Relaxed structures: Pm-3m NdCd(110) on P-3m1 HfSe2(0001)

6 cells of NdCd(110) on 10 of HfSe2(0001), with [1-11] along [1-100]; the film is strained by +0.2% and −1.8% in the plane and +0.9% along its normal. The learned potential PET-MAD placed the film on the substrate, for up to three pairs of terminations. DFT then relaxed up to 6 Å on each side of the interface, with the rest of the substrate held and the rest of the film rigid, and the same atoms of each slab alone.

The interface (30 Cd, 40 Hf, 30 Nd and 80 Se atoms), relaxed in r2SCAN+rVV10:
180
Lattice="0 6.5034 0 -18.7739 0 0 0 0 50.4" pbc="T T F"
Se -16.899 1.083 7.321
Se -13.144 1.083 7.321
Se -9.389 1.083 7.321
Se -5.635 1.083 7.321
Se -1.88 1.083 7.321
Se -15.022 4.334 7.321
Se -11.267 4.334 7.321
Se -7.512 4.334 7.321
Se -3.757 4.334 7.321
Se -0.003 4.334 7.321
Hf -16.901 3.245 8.875
Hf -13.146 3.245 8.875
Hf -9.391 3.245 8.875
Hf -5.636 3.245 8.875
Hf -1.881 3.245 8.875
Hf -15.023 6.497 8.875
Hf -11.268 6.497 8.875
Hf -7.514 6.497 8.875
Hf -3.759 6.497 8.875
Hf -0.004 6.497 8.875
Se -15.021 2.17 10.426
Se -11.266 2.17 10.426
Se -7.511 2.17 10.426
Se -3.756 2.17 10.426
Se -0.002 2.17 10.426
Se -16.898 5.422 10.426
Se -13.143 5.422 10.426
Se -9.389 5.422 10.426
Se -5.634 5.422 10.426
Se -1.879 5.422 10.426
Se -16.896 1.084 13.532
Se -13.142 1.084 13.532
Se -9.387 1.084 13.532
Se -5.632 1.084 13.532
Se -1.877 1.084 13.532
Se -15.019 4.336 13.532
Se -11.264 4.336 13.532
Se -7.51 4.336 13.532
Se -3.755 4.336 13.532
Se 0 4.336 13.532
Hf -15.019 0 15.087
Hf -11.264 0 15.087
Hf -7.51 0 15.087
Hf -3.755 0 15.087
Hf 0 0 15.087
Hf -16.896 3.252 15.087
Hf -13.142 3.252 15.087
Hf -9.387 3.252 15.087
Hf -5.632 3.252 15.087
Hf -1.877 3.252 15.087
Se -15.019 2.168 16.642
Se -11.264 2.168 16.642
Se -7.51 2.168 16.642
Se -3.755 2.168 16.642
Se 0 2.168 16.642
Se -16.896 5.419 16.642
Se -13.142 5.419 16.642
Se -9.387 5.419 16.642
Se -5.632 5.419 16.642
Se -1.877 5.419 16.642
Se -16.896 1.084 19.723
Se -13.142 1.084 19.723
Se -9.387 1.084 19.723
Se -5.632 1.084 19.723
Se -1.877 1.084 19.723
Se -15.019 4.336 19.723
Se -11.264 4.336 19.723
Se -7.51 4.336 19.723
Se -3.755 4.336 19.723
Se 0 4.336 19.723
Hf -15.019 0 21.278
Hf -11.264 0 21.278
Hf -7.51 0 21.278
Hf -3.755 0 21.278
Hf 0 0 21.278
Hf -16.896 3.252 21.278
Hf -13.142 3.252 21.278
Hf -9.387 3.252 21.278
Hf -5.632 3.252 21.278
Hf -1.877 3.252 21.278
Se -15.019 2.168 22.833
Se -11.264 2.168 22.833
Se -7.51 2.168 22.833
Se -3.755 2.168 22.833
Se 0 2.168 22.833
Se -16.896 5.419 22.833
Se -13.142 5.419 22.833
Se -9.387 5.419 22.833
Se -5.632 5.419 22.833
Se -1.877 5.419 22.833
Se -9.441 1.062 25.769
Se -11.362 4.348 25.826
Se -7.481 4.383 25.768
Se -13.238 1.147 25.934
Se -5.587 1.129 25.891
Se -3.718 4.36 25.977
Se -16.943 1.096 26.075
Se -1.862 1.104 26.063
Se -0.008 4.314 26.104
Se -15.103 4.355 26.072
Hf -9.373 3.259 27.194
Hf -7.529 0.051 27.321
Hf -11.332 0.003 27.351
Hf -5.704 3.326 27.42
Hf -3.813 0.013 27.502
Hf -13.167 3.283 27.517
Hf -15.009 0.036 27.565
Hf -1.928 3.256 27.604
Hf -0.025 6.484 27.609
Hf -16.901 3.223 27.658
Se -9.423 5.37 28.847
Se -11.113 2.221 28.916
Se -7.626 2.193 29.012
Se -3.967 2.237 29.123
Se -5.769 5.52 29.065
Se -14.94 2.135 29.244
Se -16.872 5.438 29.216
Se -1.962 5.444 29.238
Se -13.036 5.466 29.175
Se -0.083 2.136 29.308
Nd -8.61 0.023 31.341
Nd -12.47 1.42 31.285
Nd -5.937 3.514 31.275
Nd -15.023 4.338 31.28
Nd -2.422 2.023 31.537
Nd -18.579 6.152 31.477
Cd -9.255 3.181 31.778
Cd -5.454 0.359 31.889
Cd -11.767 4.808 31.886
Cd -15.585 1.002 31.972
Cd -18.001 2.901 31.995
Cd -2.997 5.184 31.952
Cd -10.602 1.035 34.061
Cd -13.316 2.966 34.088
Cd -6.992 5.082 34.092
Cd -4.305 3.222 34.195
Cd -16.829 5.442 34.183
Cd -0.762 0.882 34.321
Nd -7.352 1.801 34.318
Nd -13.639 6.198 34.349
Nd -1.1 4.076 34.409
Nd -10.216 4.312 34.407
Nd -3.965 0.024 34.484
Nd -16.486 2.255 34.506
Cd -15.07 0.906 37.042
Cd -5.684 0.906 37.042
Nd -11.942 1.99 37.042
Nd -2.555 1.99 37.042
Cd -18.2 3.074 37.042
Cd -8.813 3.074 37.042
Nd -15.07 4.157 37.042
Nd -5.684 4.157 37.042
Cd -11.942 5.241 37.042
Cd -2.555 5.241 37.042
Nd -18.2 6.325 37.042
Nd -8.813 6.325 37.042
Nd -16.633 1.988 39.748
Nd -7.246 1.988 39.748
Nd -10.375 4.156 39.748
Nd -0.988 4.156 39.748
Nd -13.504 6.324 39.748
Nd -4.117 6.324 39.748
Cd -10.375 0.905 40.11
Cd -0.988 0.905 40.11
Cd -13.504 3.073 40.11
Cd -4.117 3.073 40.11
Cd -16.633 5.24 40.11
Cd -7.246 5.24 40.11
Cd -15.063 0.91 42.452
Cd -5.676 0.91 42.452
Cd -18.192 3.078 42.452
Cd -8.805 3.078 42.452
Cd -11.934 5.246 42.452
Cd -2.547 5.246 42.452
Nd -11.936 1.993 42.805
Nd -2.549 1.993 42.805
Nd -15.065 4.161 42.805
Nd -5.678 4.161 42.805
Nd -18.194 6.329 42.805
Nd -8.807 6.329 42.805

The strained slab of Pm-3m NdCd(110) alone (30 Cd and 30 Nd atoms), relaxed in r2SCAN+rVV10:
60
Lattice="0 6.5034 0 -18.7739 0 0 0 0 25.6" pbc="T T F"
Nd -2.618 2.04 7.421
Nd -15.133 4.204 7.423
Nd -8.876 6.375 7.422
Cd -5.71 0.876 7.511
Cd -15.232 0.958 7.531
Nd -12.069 1.968 7.477
Cd -18.226 3.042 7.51
Cd -8.975 3.128 7.531
Nd -5.811 4.135 7.475
Cd -11.969 5.213 7.51
Cd -2.719 5.297 7.532
Nd -18.327 6.3 7.478
Cd -10.431 0.863 10.069
Cd -1.171 0.919 10.076
Nd -7.327 2.008 10.127
Cd -4.173 3.03 10.068
Cd -13.687 3.086 10.079
Nd -1.067 4.177 10.126
Cd -16.686 5.195 10.069
Cd -7.427 5.252 10.076
Nd -13.582 6.346 10.127
Nd -16.788 1.939 10.167
Nd -10.528 4.111 10.166
Nd -4.27 6.278 10.168
Cd -15.185 0.894 12.816
Cd -5.798 0.894 12.816
Nd -12.056 1.978 12.816
Nd -2.669 1.978 12.816
Cd -18.314 3.062 12.816
Cd -8.927 3.062 12.816
Nd -15.185 4.146 12.816
Nd -5.798 4.146 12.816
Cd -12.056 5.23 12.816
Cd -2.669 5.23 12.816
Nd -18.314 6.314 12.816
Nd -8.927 6.314 12.816
Nd -16.747 1.977 15.522
Nd -7.36 1.977 15.522
Nd -10.489 4.145 15.522
Nd -1.102 4.145 15.522
Nd -13.618 6.312 15.522
Nd -4.231 6.312 15.522
Cd -10.489 0.893 15.884
Cd -1.102 0.893 15.884
Cd -13.618 3.061 15.884
Cd -4.231 3.061 15.884
Cd -16.747 5.229 15.884
Cd -7.36 5.229 15.884
Cd -15.177 0.899 18.226
Cd -5.79 0.899 18.226
Cd -18.306 3.067 18.226
Cd -8.919 3.067 18.226
Cd -12.048 5.234 18.226
Cd -2.661 5.234 18.226
Nd -12.05 1.982 18.579
Nd -2.663 1.982 18.579
Nd -15.179 4.15 18.579
Nd -5.792 4.15 18.579
Nd -18.308 6.318 18.579
Nd -8.921 6.318 18.579
